Relaxed structures from a DFT study of interstitial O in amorphous Ga2O3

They can include metastable forms and reference structures, such as a clean host or a free molecule. Learned potentials proposed many of the starting structures, and made any amorphous part.

A periodic cell (Ga72O109, charge -2), relaxed in HSE06:
181
Lattice="12.7443 0 0 0 12.7443 0 0 0 12.7443" pbc="T T T"
O 3.441 11.113 0.217
Ga 7.893 12.072 0.255
O 4.261 3.906 0.386
O 0.955 12.45 0.481
O 8.925 10.509 0.638
Ga 1.672 10.732 0.627
O 10.933 3.895 0.662
O 9.745 7.715 0.693
O 6.23 11.315 0.71
O 1.091 3.021 0.759
O 1.755 5.468 0.792
Ga 7.995 7.094 0.778
Ga 11.836 12.376 0.776
O 7.754 5.316 0.925
O 5.181 6.368 0.916
Ga 8.713 3.69 1.084
Ga 5.927 4.544 1.118
Ga 5.962 9.538 1.119
O 12.666 7.52 1.31
Ga 2.014 1.307 1.399
O 6.906 2.975 1.439
O 11.157 1.163 1.488
O 8.365 0.542 1.555
Ga 12.14 2.8 1.601
Ga 2.779 4.08 1.562
O 11.559 10.757 1.671
Ga 4.502 11.856 1.65
O 7.038 8.282 1.868
Ga 10.96 7.339 1.977
Ga 1.498 6.744 2.134
O 3.079 7.739 2.067
O 3.222 2.521 2.345
O 1.498 9.994 2.312
Ga 9.709 10.424 2.338
O 5.42 0.504 2.409
Ga 6.98 1.458 2.444
O 4.704 10.146 2.439
O 2.96 12.67 2.548
O 9.348 3.124 2.682
Ga 4.523 6.543 2.705
Ga 9.678 1.13 2.933
O 0.826 1.47 2.917
O 5.602 4.979 2.982
O 2.973 5.364 3.024
Ga 3.131 9.341 2.971
O 10.667 8.867 3.069
O 12.124 3.792 3.185
O 10.414 6.153 3.157
Ga 12.543 10.147 3.17
Ga 4.157 1.418 3.418
Ga 10.402 4.386 3.537
O 8.082 10.101 3.534
O 9.957 11.908 3.535
Ga 6.979 8.601 3.84
O 0.858 6.619 3.914
O 5.284 7.763 3.939
O 0.064 11.77 3.943
O 7.956 1.151 3.982
Ga 1.608 0.143 4.155
O 10.86 1.623 4.287
O 5.661 2.246 4.282
O 8.263 7.327 4.326
Ga 0.097 2.624 4.468
Ga 5.628 4.051 4.547
Ga 9.941 8.078 4.65
O 2.969 9.09 4.722
Ga 2.155 5.443 4.756
Ga 11.679 0.13 4.85
O 3.103 1.323 4.949
O 12.632 9.291 4.87
Ga 8.927 11.148 4.893
O 1.661 3.666 5.056
O 9.386 4.521 5.122
O 2.509 11.647 5.308
Ga 6.795 0.972 5.402
Ga 0.057 7.378 5.418
O 0.466 1.073 5.473
Ga 8.158 5.87 5.527
O 9.918 9.719 5.53
O 3.256 6.668 5.696
Ga 4.433 8.205 5.656
O 4.219 4.217 5.778
O 6.62 4.978 5.767
O 11.001 7.077 5.828
O 6.367 9.349 5.771
O 5.358 12.41 5.755
O 11.913 3.592 5.941
O 7.848 12.084 6.006
Ga 3.007 2.846 6.142
Ga 1.959 10 6.063
Ga 3.619 0.034 6.337
Ga 11.609 10.176 6.345
O 10.874 11.983 6.279
Ga 10.196 3.61 6.531
O 0.955 5.792 6.471
Ga 6.407 11.059 6.534
O 1.025 8.236 6.823
O 6.929 2 6.926
O 8.45 7.093 6.909
O 5.548 7.208 6.879
Ga 0.453 4.136 7.11
Ga 5.066 5.398 7.066
O 3.453 9.327 7.113
O 0.517 10.806 7.116
O 9.773 1.987 7.228
O 4.015 1.683 7.27
Ga 2.332 6.853 7.325
Ga 7.057 8.276 7.327
Ga 10.696 0.398 7.708
O 2.02 3.323 7.7
Ga 10.194 6.891 7.692
O 9.699 4.926 7.777
O 11.163 9.001 7.756
O 8.14 9.931 7.914
O 2.815 12.014 7.953
Ga 8.149 1.504 8.239
Ga 5.431 2.293 8.239
O 3.549 5.723 8.211
O 5.657 10.869 8.216
O 12.392 0.734 8.357
O 5.71 4.152 8.389
Ga 0.014 8.157 8.443
Ga 0.946 12.084 8.402
Ga 3.85 10.527 8.45
O 11.855 6.543 8.588
O 12.307 3.812 8.705
O 9.231 0.115 8.813
Ga 9.771 9.687 8.933
O 6.393 0.973 9.145
O 1.833 7.331 9.117
O 6.61 8.329 9.214
O 9.522 7.755 9.29
Ga 8.925 4.449 9.372
O 10.926 11.152 9.427
Ga 2.554 3.113 9.464
Ga 7.051 10.145 9.497
O 8.175 2.796 9.588
Ga 12.464 2.179 9.684
O 7.59 5.621 9.84
O 0.414 9.309 9.78
O 4.209 2.583 10.011
Ga 11.916 5.259 9.96
Ga 3.075 6.113 9.997
O 1.493 1.726 10.062
Ga 5.967 4.765 10.127
Ga 7.918 7.392 10.113
O 3.505 9.681 10.06
O 1.012 11.828 10.288
Ga 5.597 0.062 10.475
Ga 2.011 8.722 10.533
O 8.718 10.047 10.509
O 3.854 12.242 10.531
O 10.925 1.682 10.604
O 2.201 4.579 10.592
O 10.233 4.773 10.582
Ga 10.023 12.677 10.567
O 4.859 6.109 10.697
Ga 12.179 10.653 10.739
O 6.113 11.05 10.809
Ga 2.264 0.328 11.073
O 12.477 3.681 11.149
Ga 7.498 2.131 11.315
O 8.371 0.227 11.442
O 12.727 6.311 11.394
O 6.242 3.62 11.498
O 2.788 7.318 11.5
Ga 4.418 10.514 11.461
O 11.214 9.116 11.629
Ga 10.649 3.262 11.694
O 11.238 11.922 11.84
O 5.933 1.165 11.922
Ga 4.558 2.505 11.917
O 7.863 7.923 11.863
Ga 0.955 4.679 12.079
Ga 9.387 9.193 12.082
O 8.889 2.879 12.218
Ga 4.484 7.189 12.198
Ga 12.531 7.971 12.233
O 1.106 9.421 12.175
O 5.053 8.938 12.373
O 3.043 1.327 12.463
